Relaxed surfaces of ZnSiAl2N4 (Pmc21)

Miller indices refer to the conventional cell with roughly a = 6.2 Å, b = 5.3 Å, c = 10.0 Å. A slab's termination, or an adsorbate's site, needn't be the most stable one. Unless it was free, the lattice is the bulk crystal's, which may come from another functional.

A (100) slab (16 Al, 32 N, 8 Si and 8 Zn atoms), relaxed in r2SCAN with the first 32 atoms held:
64
Lattice="5.2822 0 0 0 10.0377 0 0 0 25.0175" pbc="T T F"
N 1.699 2.018 10.088
Si 0.024 2.513 10.088
N 0.075 4.263 10.088
Zn 3.478 5.011 10.088
N 3.583 7.037 10.088
Si 5.258 7.532 10.088
N 5.207 9.282 10.088
Zn 1.804 10.03 10.088
N 4.443 1.893 11.474
N 0.839 6.912 11.474
Al 4.464 0.009 11.644
Al 2.667 2.503 11.639
Al 0.818 5.028 11.644
Al 2.615 7.521 11.639
N 2.591 4.386 11.812
N 2.691 9.405 11.812
Si 1.845 0.006 13.206
N 1.949 1.753 13.206
Zn 0.035 2.515 13.206
N 5.131 4.57 13.206
Si 3.437 5.025 13.206
N 3.333 6.772 13.206
Zn 5.247 7.534 13.206
N 0.151 9.589 13.206
N 2.591 4.386 14.6
N 2.691 9.405 14.6
Al 4.464 0.009 14.768
Al 2.667 2.503 14.773
Al 0.818 5.028 14.768
Al 2.615 7.521 14.773
N 4.443 1.893 14.938
N 0.839 6.912 14.938
N 1.919 1.732 7.014
Zn 0.206 2.621 7.043
N 5.126 4.494 6.997
N 3.363 6.751 7.014
Zn 5.076 7.64 7.043
N 0.156 9.513 6.997
Si 1.645 0.129 7.262
Si 3.637 5.148 7.262
N 2.563 4.356 8.328
N 2.719 9.375 8.328
Al 4.462 0.013 8.493
Al 2.699 2.484 8.504
Al 0.82 5.032 8.493
Al 2.583 7.503 8.504
N 4.454 1.88 8.698
N 0.828 6.899 8.698
N 1.715 2.005 16.344
N 0.054 4.258 16.329
N 3.567 7.024 16.344
N 5.228 9.277 16.329
Si 0.036 2.499 16.354
Zn 3.466 5.01 16.414
Si 5.246 7.518 16.354
Zn 1.816 10.028 16.414
Al 4.28 0.075 17.694
N 4.461 1.876 17.721
Al 2.812 2.664 17.727
Al 1.003 5.094 17.694
N 0.822 6.895 17.721
Al 2.47 7.682 17.727
N 2.557 4.371 18.128
N 2.725 9.39 18.128

A (110) slab (24 Al, 48 N, 12 Si and 12 Zn atoms), relaxed in r2SCAN:
96
Lattice="8.1724 0 0 0 10.0377 0 0 0 25.978" pbc="T T F"
N 5.716 0.183 7.063
Zn 5.827 8.169 7.064
N 7.722 8.172 7.397
Al 7.417 9.994 7.521
N 1.109 3.037 7.662
Zn 1.289 4.912 7.736
N 3.019 5.681 8.01
N 2.99 0.617 8.101
Al 2.717 2.385 8.09
Si 4.582 0.04 8.309
Al 2.904 7.432 8.257
N 4.466 8.284 8.486
N 6.581 3.146 8.725
N 0.083 0.787 8.91
Si 0.011 2.547 8.876
Al 6.534 4.911 8.869
Si 8.142 7.536 8.92
N 8.133 5.781 8.988
N 1.572 8.156 9.25
Al 1.738 10.031 9.313
N 3.652 3.259 9.431
Si 3.563 5.007 9.492
N 5.17 5.666 9.812
N 5.126 0.622 9.903
Al 5.31 2.489 9.892
Al 5.278 7.544 10.014
Zn 7.005 0.015 10.346
N 7.079 8.012 10.25
N 0.524 3.126 10.495
Al 0.691 4.999 10.606
N 2.501 5.456 10.853
Zn 2.395 2.502 10.954
N 2.281 0.442 11.092
Zn 2.351 7.512 11.054
Al 4.102 10.032 11.346
N 4.242 8.142 11.466
N 5.846 2.993 11.673
Zn 5.916 5.009 11.65
Al 7.663 2.514 11.933
N 7.815 5.65 12.04
Al 7.636 7.536 11.993
N 7.749 0.629 12.133
Si 1.189 10.031 12.381
N 1.121 8.281 12.474
Al 3.048 5.003 12.605
N 3.157 3.12 12.731
N 4.806 0.752 12.929
Si 4.774 2.502 12.956
N 4.71 5.771 13.049
Si 4.743 7.521 13.022
N 6.359 8.139 13.247
Al 6.469 10.022 13.373
N 0.224 3.262 13.504
Si 0.155 5.012 13.597
N 1.768 5.647 13.845
N 1.702 0.631 13.938
Al 1.881 2.517 13.985
Al 1.853 7.533 14.045
N 3.67 8.012 14.305
Zn 3.601 10.028 14.328
N 5.275 3.123 14.512
Al 5.415 5.013 14.632
Zn 7.166 2.493 14.924
N 7.235 5.461 14.886
Zn 7.121 7.521 15.024
N 7.015 0.437 15.125
Al 0.653 10.018 15.372
N 0.82 8.145 15.483
Zn 2.511 5.034 15.632
N 2.438 2.993 15.728
Al 4.239 2.525 15.964
N 4.391 5.641 16.075
Al 4.207 7.508 16.086
N 4.346 0.647 16.166
N 5.865 8.278 16.547
Si 5.954 10.026 16.486
N 7.944 3.137 16.728
Al 7.779 5.012 16.665
N 1.383 0.763 16.99
Si 1.374 2.517 17.058
N 1.261 5.806 17.068
Si 1.333 7.566 17.102
Al 2.982 9.93 17.109
N 2.935 8.165 17.253
N 5.05 3.265 17.492
Al 6.612 2.413 17.721
Si 4.935 5.059 17.669
N 6.527 5.636 17.877
Al 6.799 7.404 17.888
N 6.497 0.663 17.968
Zn 0.055 9.931 18.242
N 0.235 8.055 18.316
Al 2.1 4.975 18.457
N 1.794 3.153 18.581
Zn 3.69 3.15 18.914
N 3.8 5.202 18.915

A (010) slab (16 Al, 32 N, 8 Si and 8 Zn atoms), relaxed in r2SCAN with the first 29 atoms held:
64
Lattice="6.2359 0 0 0 10.0377 0 0 0 23.6439" pbc="T T F"
N 1.386 8.145 9.714
N 4.85 8.145 9.714
Al 1.556 10.029 9.735
Al 4.68 10.029 9.735
N 3.118 5.468 10.402
N 0 0.756 10.478
Si 0 2.505 10.529
Zn 3.118 2.504 10.518
N 0 5.775 10.628
Si 0 7.524 10.577
Zn 3.118 7.523 10.588
N 3.118 0.449 10.704
N 1.386 3.126 11.392
N 4.85 3.126 11.392
Al 1.556 5.01 11.371
Al 4.68 5.01 11.371
N 0 8.02 12.252
Zn 0 0.008 12.357
Si 3.118 10.032 12.398
N 3.118 8.284 12.502
N 1.724 5.651 13.144
N 4.512 5.651 13.144
N 1.724 0.632 13.244
N 4.512 0.632 13.244
Al 1.551 2.516 13.168
Al 4.685 2.516 13.168
Al 1.551 7.535 13.22
Al 4.685 7.535 13.22
N 3.118 3.265 13.886
N 0 8.042 6.959
Zn 0 9.844 7.192
N 3.118 8.372 7.3
Si 3.118 9.981 7.413
N 1.692 0.786 7.848
N 4.544 0.786 7.848
Al 1.506 7.452 7.782
Al 4.73 7.452 7.782
N 1.708 5.631 7.891
N 4.528 5.631 7.891
Al 1.574 2.609 8.105
Al 4.662 2.609 8.105
N 3.118 3.316 8.606
Zn 0 5.188 8.639
Si 3.118 5.141 8.652
N 0 3.045 8.842
Zn 0 4.915 13.852
Si 3.118 4.966 13.973
N 0 2.988 14.144
N 1.37 8.094 15.01
N 4.866 8.094 15.01
Al 1.533 0.037 15.07
Al 4.703 0.037 15.07
Si 0 7.352 15.566
N 3.118 5.541 15.717
N 0 0.699 15.761
Si 0 2.395 15.935
Zn 3.118 8.005 15.902
N 3.118 0.091 15.976
N 0 5.791 16.191
Al 1.577 4.755 16.359
Al 4.659 4.755 16.359
Zn 3.118 2.047 16.491
N 1.429 3.036 16.647
N 4.807 3.036 16.647

A (102) slab (24 Al, 48 N, 12 Si and 12 Zn atoms), relaxed in r2SCAN with the first 36 atoms held:
96
Lattice="5.2822 0 0 0 16.0094 0 0 0 25.68" pbc="T T F"
Zn 0.035 4.006 10.88
Zn 3.478 8 10.89
Zn 5.247 12.011 10.88
Zn 1.804 16.004 10.89
N 1.949 3.528 11.473
N 0.075 7.531 11.473
N 3.333 11.533 11.473
N 5.207 15.536 11.473
Al 4.464 1.217 11.853
Al 2.667 5.219 11.872
Al 0.818 9.222 11.853
Al 2.615 13.223 11.872
N 2.691 0.946 12.458
N 4.443 4.965 12.451
N 2.591 8.951 12.458
N 0.839 12.97 12.451
Si 1.845 2.433 12.835
Si 0.024 6.434 12.836
Si 3.437 10.437 12.835
Si 5.258 14.439 12.836
N 0.151 2.148 13.189
N 1.699 6.123 13.222
N 5.131 10.152 13.189
N 3.583 14.128 13.222
Al 4.464 3.652 13.812
Al 2.667 7.635 13.817
Al 0.818 11.656 13.812
Al 2.615 15.64 13.817
N 2.691 3.119 14.206
N 4.443 7.124 14.188
N 2.591 11.123 14.206
N 0.839 15.129 14.188
Zn 5.247 0.859 14.79
Zn 1.804 4.853 14.8
Zn 0.035 8.864 14.79
Zn 3.478 12.858 14.8
Zn 5.013 7.225 7.343
Zn 0.27 15.23 7.343
N 5.277 2.631 7.528
N 3.246 6.716 7.515
N 0.006 10.635 7.528
N 2.036 14.72 7.515
Al 0.78 4.086 8.1
Al 4.503 12.091 8.1
Al 2.678 0.236 8.224
Al 2.604 8.241 8.224
N 4.448 0.113 8.574
N 2.515 4.121 8.579
N 0.834 8.117 8.574
N 2.767 12.126 8.579
Si 3.357 5.551 8.835
Si 1.925 13.556 8.835
Si 0.01 1.668 8.86
Si 5.272 9.673 8.86
N 5.099 5.335 9.165
N 0.183 13.34 9.165
N 1.695 1.282 9.336
N 3.587 9.287 9.336
Al 2.696 2.812 9.862
Al 0.801 6.755 9.934
Al 2.586 10.817 9.862
Al 4.481 14.76 9.934
N 4.443 2.264 10.299
N 2.588 6.288 10.284
N 0.839 10.268 10.299
N 2.694 14.293 10.284
N 3.332 0.397 15.365
N 5.254 4.349 15.43
N 1.95 8.402 15.365
N 0.029 12.354 15.43
Al 2.646 2.066 15.754
Al 4.566 6.057 15.782
Al 2.636 10.07 15.754
Al 0.716 14.062 15.782
N 0.829 1.766 16.323
N 4.453 9.771 16.323
N 2.78 5.913 16.407
N 2.502 13.918 16.407
Si 0.062 3.253 16.849
Si 1.886 7.395 16.826
Si 5.22 11.258 16.849
Si 3.396 15.4 16.826
N 0.255 6.973 17.086
N 5.027 14.978 17.086
N 3.638 3.037 17.153
N 1.644 11.042 17.153
Al 0.866 0.283 17.447
Al 4.416 8.288 17.447
Al 2.536 4.491 17.489
Al 2.747 12.495 17.489
N 2.525 0.171 18.114
N 2.757 8.176 18.114
N 1.095 3.686 18.165
N 4.187 11.691 18.165
Zn 2.425 2.084 18.456
Zn 2.857 10.088 18.456
